Relaxed structures: amorphous SiO2/HfO2 with an oxide layer of 75% W and 25% Ti

Each slab has the added oxide between SiO2 below and HfO2 above. Learned potentials melted, quenched and relaxed it. DFT then relaxed only its middle, for up to 12 steps.

A slab (Hf24O118Si24Ti2W6), relaxed in r2SCAN:
174
Lattice="10.5 0 0 0 10.5 0 0 0 30" pbc="T T F"
O 0.84 8.941 5.058
O 9.098 7.178 5.301
O 3.725 9.862 5.322
O 5.346 7.885 5.377
O 6.382 10.398 5.512
O 1.665 0.791 5.625
O 8.989 4.465 5.563
O 8.192 1.866 5.718
O 2.261 3.598 5.79
O 4.191 5.452 5.754
O 6.791 5.821 5.778
Si 9.937 8.491 5.837
Si 2.143 9.735 5.763
Si 5.168 9.394 5.945
O 8.937 9.77 5.927
Si 8.383 5.905 6.047
Si 7.77 0.373 6.226
Si 5.375 6.476 6.176
Si 1.586 2.216 6.387
Si 9.028 3.075 6.415
O 0.037 2.566 6.593
Si 2.922 4.879 6.581
O 1.899 6.135 6.82
O 2.336 8.826 7.124
O 10.449 7.977 7.292
Si 1.474 7.513 7.6
O 5.347 9.317 7.574
O 8.534 5.994 7.673
O 7.542 0.557 7.822
O 2.355 1.893 7.774
O 5.153 6.781 7.773
O 8.458 3.424 7.913
O 3.437 4.273 8.012
Si 5.214 8.133 8.688
Si 2.932 2.97 8.827
Si 8.52 4.809 8.783
O 1.802 7.096 9.135
O 8.953 9.454 9.15
Si 7.506 10.173 9.197
O 6.51 8.869 9.505
O 4.043 2.215 9.735
O 9.877 5.008 9.656
O 1.625 3.308 9.765
O 4.118 8.067 9.806
O 7.332 4.808 9.926
O 7.567 0.762 10.447
O 0.602 8.864 10.387
Si 9.516 8.801 10.498
O 10.088 1.663 10.727
O 8.991 7.29 10.693
Si 1.521 7.58 10.664
Si 0.997 2.411 10.955
Si 9.791 5.909 11.012
Si 3.782 1.412 11.138
O 4.244 10.363 11.12
Si 4.038 8.779 11.268
O 2.174 1.384 11.389
Si 8.85 0.844 11.492
O 0.779 6.357 11.453
Si 7.314 4.788 11.578
O 2.6 8.197 11.692
O 9.158 9.757 11.744
O 8.852 5.099 12.056
O 6.867 3.354 12.179
O 0.828 3.48 12.234
O 6.319 5.916 12.154
O 4.555 2.209 12.281
O 5.074 8.134 12.303
O 3.714 5.697 12.782
Si 5.069 6.619 12.89
O 8.774 1.395 12.988
Si 5.724 2.823 13.207
O 0.993 1.326 13.988
W 1.16 3.106 13.995
O 6.163 1.552 14.15
O 2.926 3.01 14.233
O 5.337 3.966 14.248
O 5.029 6.756 14.525
Hf 3.669 4.952 14.628
Hf 9.619 0.672 14.694
O 10.409 9.364 14.801
O 7.883 9.858 14.843
O 9.971 3.053 14.927
O 1.442 4.791 14.945
O 5.174 9.616 15.04
W 6.487 0.255 15.396
O 2.333 8.801 15.742
O 8.154 1.637 15.943
Hf 4.171 8.01 15.943
O 3.04 6.198 16.199
O 8.231 7.018 16.25
Ti 0.738 9.223 16.337
O 7.754 4.317 16.515
O 0.167 0.72 16.604
W 8.986 3.178 16.598
Ti 1.351 5.714 16.776
O 0.392 7.225 16.824
O 0.047 4.27 17.091
O 6.337 0.266 17.199
O 5.275 7.344 17.325
O 4.799 4.338 17.511
O 3.898 9.547 17.548
O 4.144 1.697 17.571
O 9.544 9.21 17.618
W 8.955 7.469 17.71
W 4.71 0.301 18.416
O 9.122 2.622 18.39
Hf 10.459 0.626 18.63
O 1.658 5.506 18.664
O 7.543 7.957 18.743
O 1.304 9.679 18.682
O 9.427 5.978 18.823
O 6.436 2.575 18.93
O 1.093 2.332 19.043
W 5.405 4.132 19.104
O 6.672 5.591 19.088
Hf 0.063 4.153 19.227
Hf 5.407 7.415 19.253
O 5.834 9.519 19.453
O 8.891 0.429 19.872
O 3.51 7.922 19.897
O 3.58 0.482 19.976
O 4 3.233 19.978
O 4.396 5.674 19.953
Hf 2.185 9.322 20.434
Hf 2.45 2.22 20.544
Hf 7.707 2.368 20.503
Hf 2.52 6.06 20.469
Hf 7.663 9.363 20.514
O 9.096 4.099 20.59
Hf 8.086 6.063 20.583
O 8.98 7.803 20.812
O 1.425 4.181 20.896
O 1.194 0.588 21.014
O 6.508 3.978 21.037
O 6.472 7.506 21.042
O 1.281 7.584 21.007
O 6.689 0.72 21.094
O 7.697 2.372 22.643
O 2.45 5.866 22.65
O 7.7 5.858 22.643
O 7.695 9.359 22.642
O 2.448 2.361 22.651
O 2.446 9.363 22.651
O 5.17 2.365 22.838
O 10.423 2.365 22.837
O 5.173 5.863 22.836
O 10.426 5.866 22.842
O 5.169 9.365 22.838
O 10.42 9.365 22.837
Hf 1.04 0.614 23.133
Hf 6.286 0.615 23.126
Hf 1.042 4.114 23.134
Hf 6.294 4.114 23.128
Hf 1.042 7.615 23.135
Hf 6.289 7.614 23.125
Hf 3.708 2.362 24.233
Hf 8.955 2.364 24.227
Hf 3.71 5.862 24.231
Hf 8.955 5.862 24.229
Hf 3.705 9.362 24.234
Hf 8.953 9.362 24.226
O 2.414 0.613 24.605
O 7.663 0.615 24.591
O 2.419 4.115 24.603
O 7.666 4.116 24.604
O 2.416 7.615 24.607
O 7.664 7.611 24.595
O 4.856 0.614 24.658
O 10.103 0.614 24.655
O 4.861 4.113 24.656
O 10.108 4.112 24.657
O 4.859 7.612 24.655
O 10.105 7.615 24.659

A slab (Hf24O118Si24Ti2W6), relaxed in r2SCAN:
174
Lattice="10.5 0 0 0 10.5 0 0 0 30" pbc="T T F"
O 9.739 0.756 5.003
O 1.187 9.284 5.133
O 9.006 8.667 5.331
O 8.738 3.546 5.43
O 8.251 6.157 5.415
Si 10.173 9.781 5.59
O 3.973 8.956 5.732
O 6.047 0.08 5.848
O 2.245 6.961 5.79
Si 9.345 2.083 5.914
O 5.645 2.652 5.94
O 3.972 4.904 5.939
O 6.487 8.022 6.001
Si 2.411 8.58 6.005
Si 8.047 7.609 6.128
Si 8.325 4.835 6.352
Si 5.438 9.182 6.408
O 3.032 2.526 6.458
O 0.265 2.458 6.58
Si 4.377 3.445 6.571
Si 6.451 1.424 6.652
Si 2.793 5.747 6.718
O 8.058 1.578 6.774
Si 1.647 2.975 7.212
O 1.712 4.614 7.19
O 6.914 4.845 7.199
O 10.213 9.863 7.211
O 9.506 5.06 7.464
O 2.159 9.079 7.541
O 8.411 7.379 7.737
O 3.34 6.514 8.031
O 4.755 3.789 8.132
O 0.404 7.352 8.134
O 5.422 9.258 8.051
O 5.941 1.275 8.185
Si 0.667 8.96 8.154
Si 9.608 6.411 8.363
O 1.731 2.239 8.642
Si 6.05 4.673 8.58
Si 5.937 10.408 9.065
O 5.55 6.073 9.258
O 7.096 3.799 9.439
Si 3.955 6.436 9.543
O 0.425 9.543 9.597
O 7.435 10.151 9.674
O 9.502 5.985 9.916
Si 1.507 2.597 10.217
O 4.934 0 10.337
O 3.366 7.763 10.286
O 0.459 3.83 10.421
O 3.614 5.261 10.634
O 0.843 1.326 10.94
O 2.989 2.825 10.858
Si 7.205 3.317 10.97
Si 0.445 10.275 11.013
Si 9.862 4.87 11.058
Si 7.865 0.155 11.174
O 7.608 1.769 11.195
Si 4.028 3.931 11.445
O 5.641 3.563 11.458
O 8.466 4.171 11.559
O 9.39 10.236 11.554
Si 2.821 8.345 11.732
O 1.667 9.505 11.756
Si 5.143 10.175 11.922
O 6.743 9.987 12.175
O 0.056 5.588 12.316
O 4.192 8.952 12.379
O 2.149 7.166 12.586
O 4.619 0.979 12.732
O 3.756 3.93 13.067
Si 0.84 6.565 13.343
O 10.287 7.654 13.917
W 4.235 2.307 13.954
O 7.676 7.115 14.284
O 1.448 5.756 14.593
O 2.88 1.818 14.875
O 8.492 9.77 14.896
O 5.582 2.45 14.99
W 8.826 8.031 15.138
O 8.34 1.85 16.041
O 1.015 3.262 16.223
Hf 2.05 4.96 16.225
O 3.939 4.367 16.416
O 0.017 8.125 16.435
O 0.55 0.458 16.615
O 5.286 6.574 16.584
O 7.935 8.065 16.796
O 5.99 9.722 16.826
Hf 7.831 10.419 16.835
O 9.096 4.405 16.888
O 6.505 3.833 17.067
O 2.456 9.144 17.343
W 8.315 2.982 17.45
W 1.116 2.014 17.516
W 5.297 5.023 17.506
W 0.762 9.271 17.583
O 2.796 1.538 17.677
O 2.089 6.045 17.783
Hf 5.958 8.076 17.852
O 7.083 1.351 18.099
O 9.738 2.101 18.292
O 9.322 10.012 18.271
O 6.674 6.054 18.605
O 1.331 3.308 18.933
O 1.072 0.445 19.101
O 4.396 4.654 19.129
O 4.384 7.382 19.198
O 0.726 8.357 19.225
O 7.076 9.069 19.268
O 4.606 1.978 19.418
O 7.894 3.722 19.394
O 4.513 9.93 19.388
Hf 2.822 6.056 19.631
Hf 6.141 0.665 19.725
Hf 2.971 0.777 19.757
Ti 9.804 0.379 19.909
Hf 7.622 5.652 20.335
O 0.851 5.78 20.297
O 8.1 0.804 20.38
O 8.955 7.178 20.731
Hf 0.938 3.702 20.849
O 10.153 2.032 20.923
Hf 4.529 3.325 20.904
Hf 4.367 8.566 20.909
O 2.667 2.277 21.039
Hf 0.518 7.681 21.029
Ti 7.645 8.594 20.991
Hf 8.177 2.716 21.13
O 6.422 7.287 21.099
O 2.616 7.467 21.092
O 6.194 2.092 21.254
O 2.884 4.711 21.316
O 9.779 9.574 21.279
O 9.408 4.498 21.404
O 6.255 4.646 21.399
O 2.912 10.009 21.367
O 6.123 9.826 21.464
O 0.915 3.417 23.048
O 0.93 8.668 23.046
O 4.449 8.669 23.044
O 7.939 8.667 23.049
O 4.44 3.418 23.051
O 7.928 3.415 23.054
O 0.93 0.696 23.239
O 4.435 0.697 23.237
O 7.933 0.697 23.246
O 0.932 5.943 23.246
O 4.438 5.944 23.247
O 7.933 5.946 23.252
Hf 2.682 4.837 23.531
Hf 6.185 4.832 23.54
Hf 9.679 4.831 23.537
Hf 2.684 10.086 23.524
Hf 6.186 10.082 23.528
Hf 9.681 10.082 23.53
Hf 0.927 2.169 24.631
Hf 4.432 2.167 24.632
Hf 7.93 2.168 24.639
Hf 0.936 7.42 24.632
Hf 4.44 7.423 24.632
Hf 7.938 7.422 24.639
O 2.68 1.028 25.049
O 2.674 3.467 24.998
O 6.179 3.465 25.017
O 9.673 3.466 25.015
O 2.691 8.72 24.995
O 6.19 8.719 25.007
O 9.686 8.718 25.009
O 6.177 1.022 25.055
O 9.682 1.022 25.057
O 2.686 6.281 25.055
O 6.185 6.277 25.063
O 9.689 6.275 25.061

A slab (Hf24O118Si24Ti2W6), relaxed in r2SCAN:
174
Lattice="10.5 0 0 0 10.5 0 0 0 30" pbc="T T F"
O 0.157 7.94 5.144
O 8.508 2.124 5.176
O 2.84 7.321 5.227
O 8 7.351 5.187
O 0.565 1.267 5.331
O 2.162 9.77 5.341
O 5.884 2.443 5.416
O 5.411 6.386 5.391
O 3.276 1.653 5.547
O 7.429 4.682 5.545
O 9.048 9.944 5.542
Si 1.643 8.293 5.724
Si 9.534 1 5.809
Si 7.337 3.072 5.85
Si 9.2 8.319 5.793
Si 6.974 6.236 5.863
Si 1.981 0.748 5.956
Si 3.934 6.487 6.086
O 3.195 5.057 6.311
Si 4.66 1.943 6.366
O 4.979 0.571 7.181
O 1.437 8.235 7.321
O 9.583 1.3 7.413
O 9.196 7.953 7.396
O 7.467 2.858 7.458
O 4.41 3.12 7.455
O 7.012 6.582 7.464
O 4.149 7.168 7.527
O 1.915 0.639 7.602
Si 3.121 4.091 7.599
O 1.792 3.168 7.731
O 7.395 0.229 8.028
Si 8.22 1.629 8.216
Si 5.835 0.018 8.434
Si 8.152 7.243 8.425
Si 1.863 1.843 8.693
O 3.166 4.958 8.948
Si 1.31 7.797 8.864
O 5.218 9.1 8.934
Si 4.302 7.752 9.01
O 0.729 6.251 9.097
O 8.712 6.055 9.311
O 2.788 8.051 9.5
O 5.792 1.184 9.586
O 3.22 1.926 9.619
O 7.678 8.313 9.608
O 8.631 1.689 9.729
O 0.379 8.793 9.739
O 0.726 1.725 9.806
Si 10.037 5.532 10.017
O 4.809 6.58 10.056
O 9.549 3.996 10.238
Si 3.753 5.362 10.392
Si 8.835 2.712 10.948
Si 6.29 1.301 11.129
Si 3.648 2.444 11.116
O 4.247 3.969 11.056
Si 7.684 8.88 11.163
Si 0.289 9.113 11.334
Si 0.861 1.59 11.429
O 2.603 5.916 11.384
O 6.997 10.361 11.393
O 7.301 2.564 11.531
O 10.424 5.949 11.53
O 9.221 9.036 11.674
O 0.931 0.024 11.77
O 4.832 1.58 11.838
O 2.222 2.338 11.938
O 9.962 2.19 12.003
Si 1.322 6.465 12.165
O 6.892 7.933 12.212
O 1.212 8.069 12.175
O 1.405 5.916 13.692
Ti 6.444 8.284 13.985
O 5.275 9.805 14.139
O 6.913 3.263 14.561
O 10.003 7.479 14.91
O 7.842 8.711 14.921
O 5.694 6.99 14.968
W 0.727 6.272 15.382
W 4.774 0.071 15.721
O 5.02 1.827 15.753
O 0.31 4.605 15.893
W 6.62 3.353 16.226
O 2.131 7.018 16.154
O 3.067 10.034 16.214
O 8.733 2.981 16.419
O 5.145 4.457 16.425
Hf 8.983 8.374 16.55
O 8.897 10.412 16.628
O 7.461 4.985 16.907
Hf 5.729 6.366 16.853
O 5.828 9.906 16.87
O 10.103 6.605 17.194
Ti 2.421 8.646 17.279
O 6.932 1.865 17.424
O 7.364 7.564 17.441
Hf 9.482 4.582 17.537
O 4.118 7.482 17.549
O 0.665 8.785 17.468
W 8.775 1.409 17.594
O 0.114 1.764 17.625
O 0.593 4.594 18.868
O 9.076 3.177 19.085
O 5.195 3.309 19.124
O 5.709 6.118 19.09
O 2.734 9.069 19.065
O 8.621 0.602 19.197
O 8.854 5.883 19.159
O 9.089 8.512 19.223
O 5.204 0.712 19.314
O 2.489 1.125 19.317
Hf 0.132 7.115 19.282
Hf 0.746 2.452 19.399
O 2.095 6.658 19.398
O 2.578 3.448 19.553
Hf 7.371 7.336 19.601
Hf 4.004 7.362 19.598
O 5.726 8.73 19.552
W 4.041 2.13 19.858
O 0.368 0.72 20.622
Hf 5.723 4.671 20.737
Hf 1.909 5.034 20.702
Hf 9.187 9.951 20.729
Hf 2.118 10.063 20.724
Hf 9.012 4.529 20.755
W 5.628 10.1 20.82
O 3.895 5.736 20.899
O 0.128 6.031 21.015
O 0.481 8.707 20.995
O 7.081 0.518 21.135
O 7.321 5.914 21.064
O 0.359 3.432 21.224
O 7.332 3.417 21.241
O 3.992 0.665 21.305
O 7.466 8.632 21.251
O 3.915 8.666 21.264
O 4.216 3.16 21.352
O 2.135 4.531 22.887
O 5.632 4.538 22.884
O 9.134 4.532 22.882
O 2.136 9.78 22.886
O 5.633 9.787 22.882
O 9.13 9.783 22.883
O 2.133 2.002 23.078
O 5.633 2.01 23.076
O 9.134 2.005 23.078
O 2.133 7.252 23.08
O 5.633 7.26 23.083
O 9.133 7.255 23.073
Hf 0.384 3.119 23.368
Hf 3.882 3.123 23.368
Hf 7.384 3.123 23.365
Hf 0.384 8.368 23.365
Hf 3.882 8.371 23.37
Hf 7.384 8.373 23.366
Hf 2.133 0.533 24.47
Hf 5.633 0.537 24.466
Hf 9.132 0.534 24.468
Hf 2.132 5.783 24.471
Hf 5.633 5.786 24.471
Hf 9.133 5.785 24.465
O 0.383 4.489 24.839
O 3.884 4.49 24.843
O 7.383 4.491 24.839
O 0.381 9.739 24.837
O 3.884 9.74 24.843
O 7.383 9.741 24.841
O 0.383 1.68 24.897
O 3.882 1.682 24.894
O 7.382 1.684 24.892
O 0.38 6.931 24.894
O 3.881 6.932 24.898
O 7.386 6.933 24.893

A slab (Hf24O118Si24Ti2W6), relaxed in r2SCAN:
174
Lattice="10.5 0 0 0 10.5 0 0 0 31" pbc="T T F"
O 2.934 7.616 5.434
O 2.021 5.082 5.587
O 2.283 10.496 5.802
O 10.009 3.853 5.952
O 4.697 5.555 5.992
Si 3.159 6.142 6.117
O 1.854 2.555 6.207
O 7.084 4.106 6.208
Si 2.674 8.983 6.315
Si 1.091 3.98 6.385
O 6.705 0.15 6.566
Si 2.622 1.268 6.785
O 4.266 1.364 6.773
Si 8.585 3.684 6.799
O 9.384 10.019 6.762
Si 6.032 5.204 6.882
O 4.204 9.258 6.893
O 8.49 2.088 7.142
O 6.965 6.523 7.135
O 1.292 8.655 7.147
Si 5.177 0.056 7.172
Si 8.154 0.487 7.293
O 9.471 7.399 7.365
Si 10.236 8.835 7.558
O 2.877 6.383 7.705
O 1.141 4.42 7.952
O 8.774 4.814 7.979
Si 8.352 6.4 7.998
O 2.164 1.002 8.345
O 5.543 4.683 8.355
O 5.476 10.496 8.735
Si 2.068 5.465 8.768
O 8.065 0.122 8.871
O 6.548 2.442 9.137
O 10.206 9.215 9.139
O 3.818 2.717 9.29
Si 5.294 3.442 9.42
O 8.176 6.718 9.55
Si 2.388 1.962 9.634
O 1.063 6.499 9.645
O 0.902 2.638 9.704
Si 7.632 1.444 9.858
O 2.546 4.795 10.192
O 6.445 8.522 10.188
Si 5.795 9.992 10.245
O 8.819 2.41 10.387
Si 7.686 7.654 10.739
Si 10.237 9.209 10.723
Si 10.267 3.025 10.801
O 6.779 0.602 10.955
O 5.412 3.925 10.962
O 10.325 4.626 10.957
Si 1.198 5.515 10.963
O 10.379 0.259 11.117
O 2.427 1.174 11.059
O 4.527 9.859 11.246
O 8.86 8.603 11.285
O 0.947 8.501 11.565
Si 1.06 0.994 11.954
O 7.246 6.716 11.97
O 0.351 2.423 12.214
Si 4.924 4.255 12.458
O 1.588 5.824 12.486
O 4.886 5.88 12.65
Si 4.451 9.407 12.792
O 3.472 3.692 12.876
Si 1.527 8.929 13.022
Si 6.094 6.871 13.076
O 3.096 8.587 13.086
O 1.399 0.053 13.215
O 5.653 8.403 13.191
O 6.047 3.7 13.551
O 4.58 0.189 13.803
O 8.672 4.523 13.806
Ti 2.227 4.685 13.814
O 0.725 8.2 14.211
O 0.929 3.732 14.533
O 6.699 6.335 14.509
W 7.233 4.569 14.718
O 3.178 5.619 15.11
O 8.866 1.919 15.261
O 6.82 10.46 15.41
O 9.577 9.928 15.495
W 4.585 0.126 15.685
O 3.195 3.086 15.919
Ti 10.284 3.179 15.89
O 2.839 0.165 16.033
W 0.041 8.263 15.96
O 9.13 7.318 16.071
W 8.277 0.499 16.212
O 5.587 4.458 16.208
O 7.923 3.981 16.274
O 4.812 8.953 16.377
O 5.152 1.449 16.639
W 3.741 4.572 16.555
O 1.219 7.126 16.686
O 0.59 1.929 16.906
O 10.302 4.632 16.857
O 0.412 9.378 17.523
O 7.682 1.701 17.636
O 4.355 6.594 17.648
Hf 1.735 0.576 17.838
O 2.421 4.998 17.779
Hf 6.582 3.499 17.925
O 8.355 9.904 17.874
Hf 0.588 5.83 18.232
W 4.479 8.317 18.237
O 2.969 9.171 18.349
O 4.565 3.997 18.383
O 5.835 9.424 18.666
O 3.209 1.358 18.801
O 7.516 4.761 19.005
O 9.8 7.222 19.093
Hf 7.08 0.408 19.306
Hf 9.803 9.303 19.3
O 6.024 2.131 19.492
O 0.67 0.439 19.56
Hf 3.59 5.57 19.642
O 1.922 6.809 19.562
O 10.317 4.621 19.696
O 2.433 3.912 20.017
O 4.62 7.461 19.979
Hf 4.021 2.595 20.055
Hf 8.606 5.846 20.292
O 8.697 0.156 20.387
O 7.5 7.536 20.402
O 4.914 4.484 20.829
O 6.178 10.101 21.125
O 0.175 9.068 21.181
Hf 0.906 4.09 21.376
Hf 1.423 7.524 21.415
Hf 5.94 8.026 21.482
Hf 0.466 0.726 21.606
O 1.947 2.181 21.712
O 2.513 5.705 21.715
O 2.992 8.758 21.835
O 4.518 1.988 21.912
O 7.662 5.113 21.949
O 10.198 5.883 21.868
O 9.892 2.397 21.957
Hf 5.851 4.404 22.584
O 5.075 6.405 22.685
Hf 5.83 0.696 22.766
O 6.832 2.588 22.957
O 7.397 7.639 23.037
O 1.839 0.312 23.304
O 5.366 9.004 23.306
O 9.85 0.287 23.428
O 1.474 4.168 23.43
O 1.693 7.428 23.444
Hf 3.05 2.176 23.566
Hf 8.656 2.033 23.718
O 4.098 3.994 23.719
Hf 2.993 5.789 23.744
Hf 8.689 5.856 23.684
O 9.735 7.646 23.682
Hf 3.281 9.213 23.753
O 9.345 3.952 23.923
O 4.277 0.637 23.991
O 7.349 0.449 24.087
Hf 8.352 9.155 24.089
O 6.78 5.368 24.463
Hf 5.907 7.232 24.542
O 3.911 7.379 24.804
Hf 0.657 0.386 25.017
Hf 0.481 4.001 25.123
Hf 0.596 7.539 25.143
O 1.869 2.217 25.229
O 9.865 2.036 25.411
O 1.95 9.264 25.383
O 1.862 5.643 25.452
O 9.886 5.827 25.464
O 7.182 8.359 25.494
O 9.923 9.296 25.568

A slab (Hf24O118Si24Ti2W6), relaxed in r2SCAN:
174
Lattice="10.5 0 0 0 10.5 0 0 0 30" pbc="T T F"
O 0.076 7.246 5.007
O 2.615 6.814 5.183
O 7.717 6.801 5.536
O 3.907 4.44 5.588
O 1.752 9.341 5.649
O 5.443 2.107 5.674
O 6.523 4.466 5.725
O 3.986 0.092 5.833
O 5.176 6.732 5.825
Si 1.427 7.761 5.759
Si 9.23 7.217 5.936
Si 3.738 6.014 6.016
O 6.92 10.473 6.019
O 9.103 8.836 6.122
Si 5.208 3.607 6.151
Si 6.545 5.991 6.292
Si 5.449 0.635 6.353
Si 2.524 10.424 6.581
O 1.488 1.186 6.807
Si 8.323 10.082 6.79
O 9.348 0.839 6.992
O 10.342 3.313 7.021
O 9.539 5.99 6.98
O 1.266 7.563 7.375
Si 0.108 1.765 7.501
O 3.376 6.123 7.601
O 5.057 3.62 7.767
Si 10.142 4.735 7.801
O 6.45 5.825 7.943
O 5.37 0.556 7.972
O 2.964 9.984 8.099
O 7.96 9.428 8.216
O 1.083 5.178 8.412
Si 2.001 6.512 8.371
Si 5.653 4.68 8.83
Si 4.172 0.146 8.978
O 0.161 1.768 9.081
O 9.318 4.546 9.198
O 3.748 1.469 9.8
O 6.493 3.798 9.835
O 4.59 5.366 9.815
Si 8.474 9.344 9.81
O 2.372 6.587 9.939
O 4.627 9.413 9.905
O 9.375 8.013 10.137
O 9.438 0.06 10.416
Si 9.69 1.723 10.377
O 8.119 2.084 10.481
O 2.65 3.74 10.632
Si 3.193 5.294 10.596
O 7.131 9.088 10.68
Si 9.701 4.573 10.802
Si 2.968 2.176 11.045
Si 7.31 3.344 11.115
O 10.322 3.076 11.157
Si 5.602 9.165 11.158
O 10.494 5.931 11.261
O 1.71 1.159 11.361
Si 10.133 7.527 11.504
O 8.267 4.572 11.562
O 0.78 8.63 11.886
O 5.05 7.877 11.967
O 3.371 5.75 12.118
O 5.466 10.467 12.091
O 3.914 2.154 12.375
O 6.49 2.869 12.407
Ti 1.169 10.36 12.542
O 9.143 7.578 12.836
Si 4.13 6.936 12.888
Ti 5.499 1.467 13.001
O 10.334 0.711 13.373
O 7.578 0.588 13.6
O 2.587 10.342 13.709
O 3.015 7.702 13.778
O 5.135 6.108 13.889
O 9.314 5.454 14.186
O 8.823 2.71 14.645
W 8.897 0.638 14.722
W 9.139 7.4 14.693
Si 3.281 0.769 14.837
O 4.894 0.976 14.75
O 7.42 7.945 14.912
O 9.435 9.375 14.938
O 0.595 7.303 14.959
O 2.285 2.053 15.062
Si 2.211 7.31 15.15
O 6.742 4.54 15.258
W 8.49 4.317 15.404
W 4.708 5.245 15.482
O 2.945 5.846 15.499
O 4.38 3.584 15.586
O 7.761 0.731 16.201
O 10.415 1.275 16.192
O 8.625 6.333 16.244
O 3.051 0.285 16.407
O 2.625 8.242 16.367
W 1.541 1.65 16.773
O 5.449 6.116 16.898
Hf 6.945 7.543 16.99
O 8.958 3.911 17.078
Hf 6.056 0.685 17.222
O 5.66 9.129 17.155
O 8.847 8.521 17.424
O 1.741 3.23 17.523
O 5.576 2.501 17.76
Hf 2.726 9.274 18.018
O 1.607 0.58 18.283
O 1.035 8.312 18.669
O 0.309 5.345 18.843
O 4.147 0.07 18.912
O 7.254 5.301 18.914
W 9.801 8.713 18.908
O 6.898 0.163 18.959
O 6.919 7.772 18.955
O 3.869 4.847 19.126
O 9.935 10.446 19.124
Hf 5.771 3.857 19.217
Hf 9.137 4.339 19.215
O 3.737 7.963 19.247
Hf 1.801 4.232 19.462
Hf 5.51 9.072 19.562
O 7.679 2.876 19.654
O 10.487 2.947 19.836
O 9.064 7.933 20.331
O 2.329 2.465 20.38
Hf 0.42 1.16 20.604
O 5.336 2.438 20.579
Hf 3.964 6.357 20.608
Hf 7.326 6.55 20.631
Hf 3.753 1.161 20.672
Hf 7.214 1.276 20.657
O 5.647 5.197 21.021
O 8.815 5.209 21.03
O 5.569 7.707 21.033
O 2.235 5.376 21.064
O 5.559 10.432 21.14
O 2.047 10.485 21.084
O 9.033 0.548 21.203
O 0.314 1.236 22.773
O 3.804 1.236 22.772
O 7.311 1.231 22.77
O 0.317 6.483 22.753
O 3.8 6.484 22.755
O 7.31 6.478 22.751
O 7.312 9.204 22.949
O 7.312 3.949 22.956
O 0.312 3.954 22.965
O 3.812 3.955 22.965
O 0.315 9.208 22.955
O 3.81 9.208 22.955
Hf 2.062 5.071 23.244
Hf 5.563 5.066 23.239
Hf 9.062 5.065 23.239
Hf 5.562 10.322 23.248
Hf 9.064 10.321 23.248
Hf 2.062 10.327 23.253
Hf 0.314 7.731 24.34
Hf 3.81 7.733 24.341
Hf 7.312 7.73 24.335
Hf 0.312 2.484 24.36
Hf 3.812 2.485 24.359
Hf 7.312 2.482 24.356
O 2.061 1.189 24.735
O 5.562 1.186 24.725
O 9.062 1.184 24.728
O 2.061 6.439 24.719
O 5.56 6.437 24.706
O 9.063 6.434 24.707
O 2.062 3.634 24.778
O 5.565 3.631 24.778
O 9.058 3.629 24.777
O 2.062 8.881 24.772
O 5.564 8.877 24.767
O 9.061 8.874 24.765
